Relaxed structures: amorphous Sn48In26Ga15Zn11 oxide

A learned potential made each cell by melting and quenching, and DFT then relaxed it at 0 K.

A cell of the glass, with its volume free (Ga6In10O64Sn18Zn4), relaxed in r2SCAN+rVV10:
102
Lattice="10.9977 0 0 0 10.9977 0 0 0 10.9977" pbc="T T T"
O 9.721 0.068 0.101
O 3.894 2.577 0.137
O 0.463 2.108 0.17
O 4.868 6.731 0.198
In 10.344 8.2 0.276
O 4.864 9.562 0.433
Ga 0.656 0.099 0.478
O 6.135 1.048 0.499
In 9.453 3.161 0.584
O 2.606 7.89 0.63
Sn 7.819 10.854 0.725
O 2.466 0.59 0.79
Ga 2.161 2.607 0.914
O 2.064 4.608 1.062
O 8.576 8.847 1.202
O 5.819 4.447 1.596
O 8.283 1.738 1.667
O 0.369 9.797 1.82
Sn 6.416 2.538 1.935
O 8.981 4.598 1.97
O 10.904 7.028 1.959
In 4.42 7.862 2.003
Zn 1.56 7.899 2.405
O 6.933 10.208 2.425
O 6.328 7.217 2.6
O 1.83 2.794 2.721
O 4.977 1.409 2.844
Ga 9.975 5.775 2.886
Sn 2.256 4.817 3.044
O 2.986 6.661 3.116
Sn 7.841 8.46 3.077
O 4.319 9.422 3.444
In 6.678 5.365 3.457
Sn 0.135 10.216 3.741
O 6.738 3.367 3.774
O 1.886 0.191 3.868
In 3.193 1.877 3.945
O 0.386 5.01 3.941
O 8.629 6.675 3.946
Sn 5.81 10.861 3.944
O 9.304 9.47 4.117
O 3.653 4.036 4.276
O 1.295 8.652 4.301
O 7.398 0.86 4.775
O 6.809 9.225 4.821
Sn 2.923 9.732 4.862
O 4.25 0.413 5.155
O 10.432 0.471 5.203
Zn 7.644 2.727 5.328
O 8.933 4.284 5.357
Ga 8.614 10.647 5.438
O 6.39 6.012 5.488
O 2.089 2.418 5.745
Sn 10.871 4.516 5.866
Ga 3.178 4.068 6.091
Sn 8.262 6.131 6.137
O 3.723 8.386 6.158
Ga 0.705 1.28 6.326
O 1.663 5.229 6.413
In 5.811 8.44 6.503
O 2.17 10.747 6.579
O 4.072 5.659 6.699
O 10.166 6.212 6.746
O 10.804 2.882 7.013
Sn 2.62 6.932 7.056
O 7.754 7.835 7.14
In 3.94 0.896 7.221
O 7.168 2.446 7.224
O 4.361 3.068 7.158
O 5.596 10.509 7.158
Zn 5.727 4.967 7.318
O 8.44 10.617 7.252
O 1.102 8.26 7.434
O 7.63 5.123 7.835
O 0.26 0.52 8.081
Sn 6.873 0.602 8.203
Zn 10.639 7.185 8.338
Sn 1.622 9.978 8.389
O 5.572 7.979 8.642
O 2.54 1.674 8.727
Sn 8.201 3.413 8.711
In 0.715 2.753 9.005
O 2.926 7.077 9.01
In 9.602 10.686 9.041
O 5.109 1.312 9.093
Sn 3.893 3.198 9.195
Sn 7.518 8.104 9.166
O 9.477 8.557 9.213
O 3.431 10.055 9.229
O 8.338 1.458 9.323
O 2.177 4.284 9.292
O 5.258 4.634 9.27
O 9.981 3.743 9.571
O 7.307 10.09 9.779
O 0.094 6.646 10.098
Sn 4.124 8.277 10.062
O 0.662 9.768 10.112
O 7.716 6.654 10.456
O 7.496 3.719 10.587
In 1.963 6.024 10.59
Sn 6.288 5.346 10.846
Sn 4.275 0.446 10.868

A cell of the glass, with its volume free (Ga5In9O61Sn18Zn4), relaxed in r2SCAN+rVV10:
97
Lattice="10.7461 0 0 0 10.7461 0 0 0 10.7461" pbc="T T T"
O 4.622 6.964 0.13
O 2.197 10.065 0.208
O 10.406 7.709 0.552
Sn 3.621 8.714 0.586
O 8.369 0.323 0.701
O 6.606 4.654 0.821
Sn 1.34 6.48 0.905
O 0.528 2.64 1.025
O 3.043 1.896 1.102
Sn 1.378 0.808 1.245
O 6.112 2.052 1.326
Sn 4.616 5.342 1.426
O 7.52 8.03 1.4
O 8.863 2.611 1.785
O 2.594 5.16 1.826
Sn 9.078 6.991 1.974
O 2.367 7.918 2.002
O 10.581 5.662 2.138
O 4.581 9.741 2.053
In 4.539 1.08 2.219
O 10.573 10.604 2.261
Sn 7.155 3.496 2.446
Sn 8.618 0.625 2.676
In 0.788 3.849 2.711
O 5.188 6.79 2.743
Zn 6.027 8.611 2.792
O 5.329 4.163 3.165
O 1.928 1.008 3.376
O 7.868 5.307 3.354
O 7.505 9.854 3.497
Zn 2.801 8.769 3.607
O 7.286 1.836 3.695
O 9.232 7.562 3.856
Ga 0.53 10.73 4.039
O 10.018 3.643 4.189
O 2.143 3.915 4.243
O 4.673 1.404 4.276
Sn 6.009 5.755 4.283
O 9.665 0.766 4.485
O 1.244 9.251 4.744
O 4.141 9.327 4.752
O 6.296 7.707 4.928
In 2.856 2.152 5.014
In 9.462 5.584 4.994
Sn 8.09 8.664 5.106
Sn 6.331 1.145 5.39
O 4.238 6.013 5.409
O 0.519 6.574 5.382
Sn 9.793 2.347 5.745
In 2.183 5.391 5.652
O 6.592 4.873 6.024
Sn 4.447 7.971 6.084
O 1.088 1.791 6.173
O 7.239 10.234 6.186
O 7.709 2.3 6.28
O 9.639 9.268 6.29
O 3.885 3.408 6.448
O 8.397 6.966 6.363
Sn 0.747 8.368 6.486
O 9.672 4.155 6.709
O 2.591 7.624 6.814
O 4.913 0.944 6.94
Ga 4.988 4.852 6.964
O 9.699 1.107 7.428
O 1.975 4.928 7.619
Ga 8.663 10.372 7.57
O 5.21 8.768 7.71
In 7.803 3.834 7.755
O 1.199 9.945 7.909
Ga 4.117 2.395 8.007
O 4.595 6.308 8.046
Sn 0.832 1.218 8.21
O 0.147 7.222 8.152
O 5.708 3.686 8.329
Sn 8.861 7.207 8.278
In 0.125 4.794 8.507
Sn 5.441 10.572 8.535
Zn 2.619 6.465 8.579
O 2.465 2.173 8.831
O 8.843 5.34 8.928
O 7.349 10.706 8.872
O 9.293 9.121 9.008
O 10.552 2.832 9.112
Ga 5.424 7.468 9.23
O 7.223 7.584 9.339
O 4.912 1.476 9.525
O 7.832 2.746 9.65
In 0.581 9.074 9.779
O 2.221 7.653 10.066
O 5.214 9.336 10.14
O 0.115 0.529 10.172
O 1.262 5.055 10.249
Sn 5.941 3.072 10.33
In 7.704 9.343 10.511
Sn 9.448 2.036 10.624
Zn 2.365 3.396 10.555
O 4.216 4.086 10.622

A cell of the glass, with its volume free (Ga6In10O64Sn18Zn4), relaxed in r2SCAN+rVV10:
102
Lattice="11.0121 0 0 0 11.0121 0 0 0 11.0121" pbc="T T T"
O 6.932 3.228 0.124
O 3.944 3.757 0.147
O 5.2 6.403 0.074
O 0.466 0.992 0.218
O 7.945 6.031 0.381
O 3.516 0.188 0.606
O 6.34 0.205 0.661
Ga 10.831 2.543 1.117
O 1.016 9.352 1.081
Ga 1.756 0.035 1.164
Zn 7.452 1.643 1.203
O 1.367 3.581 1.315
O 9.478 3.834 1.438
Sn 5.001 10.076 1.53
O 2.517 6.023 1.639
O 10.55 6.846 1.57
In 6.475 6.457 1.751
Sn 3.153 2.929 1.994
O 6.296 8.569 2.036
O 4.938 2.323 2.37
In 0.894 5.235 2.681
In 10.907 8.492 2.67
O 3.517 9.358 2.683
O 2.155 1.03 2.754
O 10.458 1.881 2.884
O 7.603 2.056 3.051
O 4.944 6.011 3.142
In 3.399 7.326 3.122
O 9.044 9.422 3.24
In 8.902 3.649 3.431
O 7.594 5.504 3.367
O 5.635 10.879 3.498
O 2.698 3.969 3.668
O 1.387 7.173 3.705
In 7.072 9.316 3.896
O 10.454 4.964 4.046
Sn 5.911 1.959 4.082
O 0.531 9.875 4.096
Sn 0.617 0.934 4.18
In 3.705 10.486 4.55
Sn 6.133 5.693 4.77
O 6.217 7.781 4.984
Ga 9.779 9.684 4.974
O 5.988 3.717 5.121
O 4.154 1.664 5.17
O 10.294 7.825 5.182
O 3.241 8.37 5.207
O 0.977 2.577 5.313
Ga 2.843 3.093 5.295
O 8.952 3.342 5.539
O 2.047 0.201 5.616
O 10.047 0.56 5.634
Sn 1.285 8.031 5.566
In 9.594 5.839 5.704
O 8.125 9.665 5.848
O 6.856 1.368 5.933
O 4.631 6.115 6.129
O 4.965 10.096 6.229
O 7.566 5.605 6.298
Sn 10.486 2.615 6.646
Sn 5.002 8.134 6.583
O 1.391 6.46 6.836
In 7.3 3.482 6.901
O 2.936 3.813 6.92
Sn 8.239 0.28 6.977
O 0.691 9.28 7.032
In 5.127 0.997 7.153
O 10.54 4.507 7.263
Sn 3.208 5.651 7.504
Sn 1.716 10.931 7.579
O 9.54 6.948 7.705
O 8.885 2.025 7.859
O 3.642 7.704 8.045
O 0.504 1.452 8.061
Zn 7.604 6.49 8.097
Zn 10.094 8.741 8.131
O 3.451 0.664 8.231
O 5.726 2.744 8.164
O 6.239 7.8 8.239
O 9.507 10.499 8.417
O 6.752 10.972 8.351
Sn 0.174 5.928 8.493
O 7.433 4.669 8.948
O 4.496 5.339 9.03
O 1.943 5.415 9.254
O 1.801 10.161 9.47
Sn 10.155 1.051 9.587
Ga 4.881 7.665 9.615
O 0.076 7.806 9.687
Sn 5.603 3.866 9.79
Zn 3.76 10.654 9.792
O 10.064 5.516 10.072
Sn 7.242 10.25 10.142
O 10.128 2.916 10.211
O 8.377 8.628 10.21
O 5.251 9.398 10.342
Ga 1.545 8.632 10.439
Sn 8.635 4.214 10.635
O 3.09 7.708 10.598
O 8.618 0.611 10.786
Sn 3.236 5.669 10.855
Sn 9.495 7.217 10.979

A cell of the glass, with its volume free (Ga6In10O64Sn18Zn4), relaxed in r2SCAN+rVV10:
102
Lattice="10.8578 0 0 0 10.8578 0 0 0 10.8578" pbc="T T T"
O 0.402 6.095 0.006
Ga 10.512 2.034 0.272
O 5.564 0.151 0.4
In 7.658 3.028 0.407
O 2.813 0.868 0.487
O 3.019 4.943 0.668
Sn 1.77 7.373 0.725
O 0.066 0.305 0.771
Sn 7.499 10.335 0.783
In 1.058 4.45 1.144
Sn 4.554 9.498 1.163
O 4.401 2.531 1.399
O 9.677 3.293 1.387
Ga 4.701 4.426 1.413
O 7.613 1.263 1.674
O 6.382 8.831 1.651
O 3.396 7.987 1.821
O 7.683 6.299 1.933
O 8.848 9.471 2.024
O 6.496 3.712 2.097
O 0.541 8.355 2.164
Sn 2.793 1.625 2.38
O 1.209 2.797 2.382
Sn 10.649 10.182 2.64
O 1.641 6.079 2.686
O 4.207 10.778 2.727
O 4.848 5.561 2.83
In 5.923 1.752 2.917
O 1.667 0.089 3.186
Ga 6.957 5.16 3.235
In 7.77 7.974 3.239
In 9.879 2.932 3.422
Sn 3.555 6.826 3.596
O 9.715 0.835 3.658
Sn 0.348 7.239 3.922
O 4.005 2.148 3.986
O 8.227 4.04 4.217
O 9.293 6.79 4.295
O 4.663 8.519 4.262
Sn 3.101 9.956 4.321
O 2.158 8.157 4.413
O 6.645 6.5 4.506
O 10.377 9.201 4.479
O 7.187 1.569 4.642
O 7.323 9.521 4.719
O 0.233 3.12 5.026
Sn 8.559 0.162 5.208
O 5.403 4.038 5.3
O 3.789 6.152 5.473
O 0.884 6.202 5.59
Zn 0.957 1.517 5.733
O 4.47 10.789 5.651
Ga 4.289 2.53 5.79
Sn 7.232 3.27 5.847
Sn 5.672 9.161 5.917
O 1.84 10.514 5.868
Sn 5.657 5.889 6.243
Zn 8.688 6.608 6.208
Zn 0.275 4.545 6.293
O 10.269 0.415 6.394
In 0.132 9.284 6.488
O 2.706 2.178 6.726
O 7.427 5.084 6.834
O 6.644 7.628 6.825
O 5.761 2.18 6.903
In 2.455 6.717 6.979
O 7.923 0.194 7.155
O 8.426 2.702 7.313
O 9.202 8.351 7.323
O 3.742 8.613 7.319
In 3.202 10.75 7.448
O 0.087 3.041 7.732
O 9.968 5.621 7.722
O 1.081 8.056 7.811
O 5.947 9.808 7.842
Zn 9.511 1.136 8.029
O 4.613 6.098 8.001
O 2.18 4.877 8.177
Sn 6.39 0.902 8.336
Sn 7.545 8.7 8.512
Sn 1.888 2.845 8.561
Sn 9.253 3.972 8.584
O 1.488 0.635 8.691
O 4.415 0.702 8.845
In 10.51 7.213 9.114
Ga 4.29 8.116 9.05
O 3.657 3.094 9.485
Sn 3.751 5.119 9.57
O 9.26 2.1 9.743
O 7.865 10.405 9.679
O 8.588 7.583 9.845
O 5.986 7.979 9.79
O 6.321 2.218 9.859
O 3.017 6.986 9.888
O 8.241 4.684 10.112
O 3.445 9.413 10.307
O 0.968 3.057 10.377
O 0.737 8.726 10.417
Sn 1.634 10.463 10.381
Ga 4.513 1.657 10.476
O 5.486 5.081 10.687
In 7.126 6.415 10.803

A cell of the glass, with its volume free (Ga5In9O62Sn18Zn5), relaxed in r2SCAN+rVV10:
99
Lattice="10.8136 0 0 0 10.8136 0 0 0 10.8136" pbc="T T T"
O 6.308 7.388 0.346
O 8.187 4.86 0.409
O 8.86 7.855 0.54
O 4.323 10.608 0.524
O 0.014 2.787 0.613
Sn 6.39 4.044 0.842
O 6.882 9.981 0.772
O 9.598 10.667 1.028
In 5.924 0.985 1.293
Sn 4.493 6.598 1.316
Zn 1.871 2.247 1.458
In 9.99 4.472 1.55
In 2.656 9.975 1.639
O 7.471 2.534 1.722
O 0.46 8.839 1.746
Sn 7.33 8.357 2.011
O 3.013 5.52 2.087
O 5.864 5.346 2.231
O 3.796 2.473 2.34
O 5.301 8.182 2.532
O 1.246 0.566 2.666
O 0.022 6 2.75
O 2.737 8.111 2.688
Ga 1.019 7.489 2.91
Sn 10.273 10.295 2.86
O 1.154 3.427 2.982
O 6.317 1.043 3.414
O 9.082 3.981 3.399
O 8.468 9.484 3.37
Sn 3.082 4.165 3.538
O 7.818 7.036 3.509
O 3.753 10.5 3.488
Sn 8.014 2.289 3.674
O 9.722 1.195 3.791
Sn 4.432 1.494 4.03
Zn 6.251 5.921 4.047
O 0.107 8.695 4.161
Sn 0.948 1.819 4.319
O 5.003 3.872 4.311
Sn 3.922 8.645 4.292
In 10.723 4.787 4.556
O 2.809 2.438 4.809
Sn 9.056 8.051 4.833
O 2.027 5.248 4.947
O 4.718 6.907 4.862
O 7.521 2.777 5.57
O 9.769 6.309 5.588
O 2.437 8.442 5.613
O 1.02 0.398 5.733
O 0.118 3.037 5.683
O 5.126 1.583 5.899
O 5.051 9.497 5.901
O 6.631 5.537 6.029
Sn 5.713 3.641 6.155
Ga 1 9.406 6.15
O 7.637 8.186 6.358
O 9.979 9.042 6.463
In 5.64 7.577 6.603
In 2.575 5.334 6.933
O 9.114 0.703 7.002
Zn 0.019 1.588 6.973
In 8.408 5.851 7.057
Sn 4.941 0.135 7.262
O 4.398 4.512 7.354
Sn 7.883 2.101 7.604
O 8.999 3.929 7.664
O 1.419 6.849 7.744
Sn 8.438 9.629 7.71
O 6.824 0.218 7.915
O 6.183 2.995 8.008
O 4.168 7.024 7.991
O 1.707 9.722 8.028
O 3.607 1.382 8.117
O 9.289 7.196 8.589
O 0.492 1.656 8.829
O 2.333 4.323 8.777
Zn 5.297 5.641 8.795
Sn 2.672 8.126 8.848
O 4.257 9.663 8.753
O 7.243 5.644 8.929
O 6.93 8.573 8.916
Ga 0.129 6.47 9.008
Sn 2.164 0.559 9.219
In 4.078 3.169 9.315
O 9.577 10.1 9.299
Ga 8.695 4.256 9.496
O 8.334 2.389 9.617
Zn 0.996 3.45 9.755
O 10.446 4.952 9.917
Ga 7.825 7.179 9.905
O 0.981 7.694 10.112
Sn 5.452 9.173 10.338
In 9.816 1.243 10.38
O 2.581 2.122 10.486
O 4.868 5.065 10.588
O 5.564 2.498 10.695
O 3.743 7.933 10.682
O 1.428 10.322 10.726
Sn 10.446 9.058 10.764

A cell of the glass, with its volume free (Ga6In10O64Sn18Zn4), relaxed in r2SCAN+rVV10:
102
Lattice="10.8578 0 0 0 10.8578 0 0 0 10.8578" pbc="T T T"
Sn 6.789 4.838 0.059
Sn 9.703 10.326 0.122
O 7.702 0.247 0.181
O 0.056 8.556 0.232
O 2.964 9.629 0.167
Sn 0.362 6.592 0.83
In 4.494 8.265 0.833
O 2.37 1.296 1.04
O 4.547 6.11 1.028
Sn 0.906 2.799 1.054
O 2.818 3.886 1.203
O 10.285 1.126 1.292
O 4.998 0.109 1.441
In 4.283 2.22 1.368
O 6.014 3.444 1.399
O 10.849 4.672 1.401
O 6.4 8.336 1.71
O 7.472 5.624 1.777
O 8.855 9.609 1.828
Sn 6.878 10.324 1.9
In 2.721 10.466 2.232
O 9.883 6.968 2.3
Sn 3.468 5.27 2.494
O 1.831 6.432 2.497
O 8.768 3.446 2.714
O 1.004 9.313 2.669
Ga 9.587 5.158 2.826
O 3.667 8.527 2.759
O 7.533 1.129 2.94
Sn 9.568 1.616 3.144
O 0.656 2.532 3.096
Sn 6.836 3.981 3.171
Sn 6.789 7.004 3.211
Sn 9.961 8.845 3.317
O 4.665 2.294 3.481
O 5.269 5.368 3.514
Ga 1.888 7.93 3.603
O 5.997 10.075 3.879
O 8.187 8.256 4.129
O 2.801 4.391 4.247
O 7.921 5.537 4.155
O 9.835 10.735 4.189
O 3.215 10.563 4.337
Sn 6.155 1.127 4.477
O 10.455 5.029 4.513
Ga 4.401 9.034 4.534
O 0.257 7.85 4.659
O 5.798 7.66 4.837
O 6.865 2.994 4.896
Sn 0.777 3.514 4.89
Ga 3.8 2.825 5.043
O 2.955 7.771 5.13
O 9.936 2.259 5.192
Zn 2.141 0.264 5.745
O 2.124 2.266 5.727
Sn 7.197 8.973 5.783
O 7.443 0.254 5.901
In 3.28 5.882 5.869
O 4.873 1.536 6.013
In 8.922 5.16 5.987
Sn 9.577 0.461 6.217
O 5.183 9.589 6.348
O 1.51 4.774 6.53
O 9.095 9.346 6.531
O 4.139 3.984 6.63
In 0.158 8.481 6.579
O 0.607 10.548 6.616
Zn 6.088 3.264 6.78
O 7.235 4.784 7.07
O 9.681 6.763 7.243
Zn 5.957 0.508 7.36
O 4.255 6.818 7.416
O 10.036 4.132 7.523
Ga 2.589 3.401 7.62
O 7.013 7.958 7.606
O 9.729 1.38 8.007
O 6.964 2.052 8.016
In 6.073 6.077 8.088
O 1.172 7.519 8.117
Sn 4.613 8.761 8.096
O 2.285 1.712 8.326
Sn 0.402 5.547 8.265
O 2.804 9.648 8.352
Zn 8.737 3.083 8.488
Ga 0.497 1.437 8.879
Sn 8.73 7.538 8.9
O 2.147 4.67 8.952
O 5.334 10.481 8.958
O 8.966 9.378 9.369
O 5.323 4.696 9.512
In 3.453 0.452 9.709
O 4.739 7.632 9.733
Sn 1.553 8.801 9.748
O 7.389 6.396 9.77
O 0.568 10.689 9.816
O 10.199 6.243 9.862
In 6.638 1.655 10.028
O 0.309 2.846 10.041
In 3.586 5.685 10.035
O 4.626 2.071 10.171
O 7.912 3.364 10.221
O 2.057 6.971 10.636
